Relaxed crystal structures

HfTa2W4 (P63/mmc), relaxed in r2SCAN:
{"group": "P6_3/mmc", "cell": {"a": 4.53, "c": 14.093}, "sites": [["Hf", "2c", "1/3", "2/3", 0.25], ["Ta", "4f", "1/3", "2/3", 0.0362], ["W", "4e", 0, 0, 0.1002], ["W", "4f", "1/3", "2/3", 0.6576]]}

HfTa2W4 (I4/mmm), relaxed in r2SCAN:
{"group": "I4/mmm", "cell": {"a": 3.232, "c": 22.879}, "sites": [["Hf", "2a", 0, 0, 0], ["W", "4e", 0, 0, 0.4231], ["Ta", "4e", 0, 0, 0.1443], ["W", "4e", 0, 0, 0.2828]]}

HfTa2W4 (R-3m), no spin, relaxed in r2SCAN:
{"group": "R-3m", "cell": {"a": 4.579, "c": 19.74}, "sites": [["Hf", "3a", 0, 0, 0], ["W", "6c", 0, 0, 0.1476], ["W", "6c", 0, 0, 0.2821], ["Ta", "6c", 0, 0, 0.4267]]}

HfTa2W4 (C2/m), relaxed in r2SCAN:
{"group": "C2/m", "cell": {"a": 18.465, "b": 4.557, "c": 2.85, "beta": 96.21}, "sites": [["Hf", "2a", 0, 0, 0], ["W", "4i", 0.1433, 0, 0.4432], ["Ta", "4i", 0.2857, 0, 0.8496], ["W", "4i", 0.4279, 0, 0.3073]]}

Ta3W4 (C2/m), no spin, relaxed in r2SCAN:
{"group": "C2/m", "cell": {"a": 18.383, "b": 4.537, "c": 2.811, "beta": 96.2}, "sites": [["Ta", "2a", 0, 0, 0], ["W", "4i", 0.1415, 0, 0.4349], ["Ta", "4i", 0.2862, 0, 0.8489], ["W", "4i", 0.4294, 0, 0.2949]]}

HfTa2W4 (R-3m), relaxed in r2SCAN:
{"group": "R-3m", "cell": {"a": 5.311, "c": 92.124}, "sites": [["Hf", "6c", 0, 0, 0.0533], ["Hf", "6c", 0, 0, 0.7675], ["Hf", "6c", 0, 0, 0.4819], ["Ta", "6c", 0, 0, 0.1971], ["Ta", "6c", 0, 0, 0.3392], ["Ta", "6c", 0, 0, 0.6257], ["Ta", "6c", 0, 0, 0.9111], ["Ta", "6c", 0, 0, 0.1426], ["Ta", "6c", 0, 0, 0.2861], ["W", "6c", 0, 0, 0.4282], ["W", "3a", 0, 0, 0], ["W", "18h", 0.4996, 0.5004, 0.0713], ["W", "18h", 0.4999, 0.5001, 0.2148], ["W", "18h", 0.5002, 0.4998, 0.3566], ["W", "9d", 0.5, 0, 0.5]]}

HfTa2W4 (P1), relaxed in r2SCAN:
{"group": "P1", "cell": {"a": 5.46, "b": 5.343, "c": 53.856, "alpha": 91.36, "beta": 90.33, "gamma": 120.71}, "sites": [["Hf", "1a", 0.335, 0.67, 0.0101], ["Hf", "1a", 0.3481, 0.6896, 0.0709], ["Hf", "1a", 0.0192, 0.0296, 0.0912], ["Hf", "1a", 0.0328, 0.0498, 0.1522], ["Hf", "1a", 0.7032, 0.3886, 0.1721], ["Hf", "1a", 0.7147, 0.4084, 0.2308], ["Hf", "1a", 0.6639, 0.3301, 0.9898], ["Hf", "1a", 0.6508, 0.3105, 0.929], ["Hf", "1a", 0.9795, 0.9703, 0.9087], ["Hf", "1a", 0.966, 0.9504, 0.8475], ["Hf", "1a", 0.2956, 0.6117, 0.8276], ["Ta", "1a", 0.2829, 0.591, 0.77], ["Ta", "1a", 0.4049, 0.7801, 0.2504], ["Ta", "1a", 0.0426, 0.0634, 0.2471], ["Ta", "1a", 0.5954, 0.2174, 0.7516], ["Ta", "1a", 0.9595, 0.95, 0.7517], ["Ta", "1a", 0.8648, 0.9105, 0.3023], ["Ta", "1a", 0.7827, 0.4114, 0.3286], ["Ta", "1a", 0.2129, 0.9378, 0.3524], ["Ta", "1a", 0.1249, 0.4263, 0.3774], ["Ta", "1a", 0.5583, 0.9547, 0.402], ["Ta", "1a", 0.4705, 0.4434, 0.4266], ["Ta", "1a", 0.9039, 0.972, 0.4513], ["Ta", "1a", 0.8172, 0.4613, 0.476], ["Ta", "1a", 0.2503, -0.0098, 0.5006], ["Ta", "1a", 0.1634, 0.4793, 0.5253], ["Ta", "1a", 0.5963, 0.008, 0.55], ["Ta", "1a", 0.5102, 0.4976, 0.5747], ["Ta", "1a", 0.9427, 0.0269, 0.5993], ["Ta", "1a", 0.8565, 0.5163, 0.6239], ["Ta", "1a", 0.289, 0.046, 0.6489], ["Ta", "1a", 0.201, 0.536, 0.6728], ["Ta", "1a", 0.6283, 0.0562, 0.6985], ["W", "1a", -0.0006, 0.0001, 0], ["W", "1a", 0.8416, 0.6798, 0.0405], ["W", "1a", 0.3415, 0.1798, 0.0405], ["W", "1a", 0.8415, 0.1797, 0.0405], ["W", "1a", 0.6836, 0.3595, 0.0811], ["W", "1a", 0.5258, 0.0393, 0.1217], ["W", "1a", 0.0258, 0.5393, 0.1216], ["W", "1a", 0.5256, 0.5392, 0.1217], ["W", "1a", 0.3681, 0.7189, 0.1622], ["W", "1a", 0.209, 0.3978, 0.2031], ["W", "1a", 0.7134, 0.9024, 0.2028], ["W", "1a", 0.2102, 0.9018, 0.2028], ["W", "1a", 0.1573, 0.3203, 0.9594], ["W", "1a", 0.6574, 0.8204, 0.9594], ["W", "1a", 0.1573, 0.8203, 0.9594], ["W", "1a", 0.3152, 0.6405, 0.9188], ["W", "1a", 0.473, 0.9606, 0.8782], ["W", "1a", 0.9729, 0.4608, 0.8783], ["W", "1a", 0.4732, 0.4608, 0.8783], ["W", "1a", 0.6311, 0.2817, 0.8378], ["W", "1a", 0.7904, 0.603, 0.7967], ["W", "1a", 0.285, 0.0983, 0.7972], ["W", "1a", 0.7902, 0.0987, 0.7972], ["W", "1a", 0.4521, 0.3993, 0.2804], ["W", "1a", 0.9479, 0.41, 0.2795], ["W", "1a", 0.5321, 0.5633, 0.7213], ["W", "1a", 0.0523, 0.5741, 0.7223], ["W", "1a", 0.3654, 0.9129, 0.3027], ["W", "1a", 0.2886, 0.4286, 0.3277], ["W", "1a", 0.7021, 0.9165, 0.3523], ["W", "1a", 0.6349, 0.4461, 0.3772], ["W", "1a", 0.0477, 0.9337, 0.4019], ["W", "1a", 0.981, 0.4642, 0.4266], ["W", "1a", 0.3936, 0.9513, 0.4513], ["W", "1a", 0.3274, 0.482, 0.476], ["W", "1a", 0.7397, -0.0309, 0.5007], ["W", "1a", 0.6739, 0.5001, 0.5253], ["W", "1a", 0.086, -0.0125, 0.55], ["W", "1a", 0.0204, 0.5183, 0.5747], ["W", "1a", 0.4324, 0.0059, 0.5994], ["W", "1a", 0.3665, 0.5362, 0.6241], ["W", "1a", 0.7788, 0.0247, 0.649], ["W", "1a", 0.7134, 0.5552, 0.6737], ["W", "1a", 0.1301, 0.0566, 0.6987]]}

HfTa2W4 (R-3m), relaxed in r2SCAN:
{"group": "R-3m", "cell": {"a": 5.306, "c": 153.497}, "sites": [["Hf", "6c", 0, 0, 0.3916], ["Hf", "6c", 0, 0, 0.0652], ["Hf", "6c", 0, 0, 0.0869], ["Hf", "6c", 0, 0, 0.8155], ["Hf", "6c", 0, 0, 0.4891], ["Ta", "6c", 0, 0, 0.3366], ["Ta", "6c", 0, 0, 0.7604], ["Ta", "6c", 0, 0, 0.3552], ["Ta", "6c", 0, 0, 0.3723], ["Ta", "6c", 0, 0, 0.7791], ["Ta", "6c", 0, 0, 0.7962], ["Ta", "6c", 0, 0, 0.0308], ["Ta", "6c", 0, 0, 0.6971], ["Ta", "6c", 0, 0, 0.1209], ["Ta", "6c", 0, 0, 0.4547], ["W", "3a", 0, 0, 0], ["W", "6c", 0, 0, 0.7284], ["W", "6c", 0, 0, 0.4236], ["W", "6c", 0, 0, 0.1523], ["W", "18h", 0.4984, 0.5016, 0.3474], ["W", "18h", 0.5013, 0.4987, 0.3806], ["W", "18h", 0.5001, 0.4999, 0.0761], ["W", "18h", 0.4986, 0.5014, 0.7712], ["W", "18h", 0.5013, 0.4987, 0.8044], ["W", "9d", 0.5, 0, 0.5]]}

HfTa2W4 (P1), relaxed in r2SCAN:
{"group": "P1", "cell": {"a": 5.495, "b": 5.353, "c": 53.137, "alpha": 89.84, "beta": 90.26, "gamma": 120.9}, "sites": [["Hf", "1a", 0.333, 0.667, 0.0102], ["Hf", "1a", 0.3341, 0.664, 0.0718], ["Hf", "1a", 0.0007, -0.0049, 0.092], ["Hf", "1a", 0.0023, -0.0056, 0.1519], ["Hf", "1a", 0.6902, 0.3643, 0.1716], ["Hf", "1a", 0.322, 0.628, 0.1708], ["Hf", "1a", 0.6658, 0.3346, 0.9897], ["Hf", "1a", 0.6648, 0.3379, 0.9281], ["Hf", "1a", -0.0018, 0.0064, 0.9079], ["Hf", "1a", -0.0014, 0.0076, 0.8485], ["Hf", "1a", 0.6788, 0.3749, 0.8292], ["Ta", "1a", 0.3157, 0.6438, 0.8299], ["Ta", "1a", 0.5648, -0.0105, 0.252], ["Ta", "1a", -0.0075, 0.5043, 0.2765], ["Ta", "1a", 0.9004, -0.0135, 0.3014], ["Ta", "1a", 0.329, 0.506, 0.3265], ["Ta", "1a", 0.2364, -0.0145, 0.3512], ["Ta", "1a", 0.6651, 0.5053, 0.3762], ["Ta", "1a", 0.5734, -0.0149, 0.4012], ["Ta", "1a", 0.0018, 0.505, 0.4261], ["Ta", "1a", 0.9101, -0.0152, 0.451], ["Ta", "1a", 0.3382, 0.5045, 0.4759], ["Ta", "1a", 0.2465, -0.0157, 0.5008], ["Ta", "1a", 0.6749, 0.5041, 0.5257], ["Ta", "1a", 0.583, -0.016, 0.5507], ["Ta", "1a", 0.0116, 0.5038, 0.5756], ["Ta", "1a", 0.9198, -0.0164, 0.6005], ["Ta", "1a", 0.3479, 0.503, 0.6254], ["Ta", "1a", 0.2566, -0.0169, 0.6504], ["Ta", "1a", 0.6842, 0.5031, 0.6752], ["Ta", "1a", 0.5933, -0.0166, 0.7002], ["Ta", "1a", 0.0189, 0.502, 0.7252], ["Ta", "1a", 0.9315, -0.0125, 0.7493], ["W", "1a", -0.0006, 0.0008, -0.0001], ["W", "1a", 0.8335, 0.6652, 0.041], ["W", "1a", 0.3334, 0.1653, 0.0409], ["W", "1a", 0.8335, 0.1653, 0.0409], ["W", "1a", 0.6668, 0.3284, 0.0818], ["W", "1a", 0.5005, -0.0078, 0.1228], ["W", "1a", 0.0062, 0.4973, 0.1231], ["W", "1a", 0.5013, 0.4968, 0.1231], ["W", "1a", 0.1654, 0.3364, 0.9589], ["W", "1a", 0.6653, 0.8363, 0.959], ["W", "1a", 0.1655, 0.8364, 0.959], ["W", "1a", 0.3316, 0.6729, 0.9181], ["W", "1a", 0.4988, 0.009, 0.8768], ["W", "1a", -0.0069, 0.504, 0.8769], ["W", "1a", 0.499, 0.505, 0.8769], ["W", "1a", 0.2281, -0.0099, 0.2045], ["W", "1a", 0.7422, -0.0099, 0.2041], ["W", "1a", 0.6499, 0.5003, 0.2269], ["W", "1a", 0.139, 0.4845, 0.2263], ["W", "1a", 0.0706, -0.0005, 0.252], ["W", "1a", 0.4829, 0.4863, 0.276], ["W", "1a", 0.4101, 0.0061, 0.3015], ["W", "1a", 0.8181, 0.4852, 0.3263], ["W", "1a", 0.747, 0.0067, 0.3513], ["W", "1a", 0.1547, 0.4846, 0.3762], ["W", "1a", 0.0839, 0.0063, 0.4011], ["W", "1a", 0.4913, 0.484, 0.4261], ["W", "1a", 0.4205, 0.0057, 0.451], ["W", "1a", 0.8277, 0.4835, 0.4759], ["W", "1a", 0.757, 0.0054, 0.5008], ["W", "1a", 0.1644, 0.4831, 0.5258], ["W", "1a", 0.0935, 0.0049, 0.5507], ["W", "1a", 0.501, 0.4827, 0.5756], ["W", "1a", 0.4305, 0.0046, 0.6005], ["W", "1a", 0.8377, 0.4827, 0.6255], ["W", "1a", 0.7672, 0.0042, 0.6505], ["W", "1a", 0.1744, 0.4826, 0.6753], ["W", "1a", 0.103, 0.0029, 0.7004], ["W", "1a", 0.5093, 0.4818, 0.7257], ["W", "1a", 0.4384, -0.0045, 0.7502], ["W", "1a", 0.3528, 0.4908, 0.775], ["W", "1a", 0.8539, 0.4903, 0.7751], ["W", "1a", 0.2498, -0.0125, 0.7972], ["W", "1a", 0.7616, -0.0163, 0.7979]]}

HfW2 (P63/mmc), no spin, relaxed in r2SCAN:
{"group": "P6_3/mmc", "cell": {"a": 5.393, "c": 8.675}, "sites": [["Hf", "4f", "1/3", "2/3", 0.0604], ["W", "2a", 0, 0, 0], ["W", "6h", 0.8302, 0.6604, 0.25]]}

HfTa2W4 (R-3m), relaxed in PBEsol:
{"group": "R-3m", "cell": {"a": 5.284, "c": 91.582}, "sites": [["Hf", "6c", 0, 0, 0.0534], ["Hf", "6c", 0, 0, 0.7675], ["Hf", "6c", 0, 0, 0.4819], ["Ta", "6c", 0, 0, 0.1971], ["Ta", "6c", 0, 0, 0.3392], ["Ta", "6c", 0, 0, 0.6257], ["Ta", "6c", 0, 0, 0.911], ["Ta", "6c", 0, 0, 0.1426], ["Ta", "6c", 0, 0, 0.2861], ["W", "6c", 0, 0, 0.4282], ["W", "3a", 0, 0, 0], ["W", "18h", 0.4996, 0.5004, 0.0713], ["W", "18h", 0.4999, 0.5001, 0.2148], ["W", "18h", 0.5002, 0.4998, 0.3567], ["W", "9d", 0.5, 0, 0.5]]}

HfTa2W4 (R3), relaxed in r2SCAN:
{"group": "R3", "cell": {"a": 14.102, "c": 13.057}, "sites": [["Hf", "9b", 0.0472, 0.8095, 0], ["Hf", "9b", 0.1433, 0.4288, 0.3325], ["Ta", "3a", 0, 0, 0.0822], ["Ta", "3a", 0, 0, 0.3332], ["Ta", "3a", 0, 0, 0.7071], ["Ta", "9b", 0.0473, 0.8097, 0.7497], ["Ta", "9b", 0.0707, 0.2135, 0.2086], ["Ta", "9b", 0.1418, 0.428, 0.0829], ["W", "9b", 0.0002, 0.5002, 0.2077], ["W", "9b", 0.0237, 0.9047, 0.5386], ["W", "9b", 0.0253, 0.4059, 0.5411], ["W", "9b", 0.0467, 0.809, 0.3751], ["W", "9b", 0.0703, 0.7129, 0.2084], ["W", "9b", 0.1192, 0.0241, 0.8757], ["W", "9b", 0.1431, 0.4274, 0.7078], ["W", "9b", 0.1892, 0.7389, 0.8752]]}
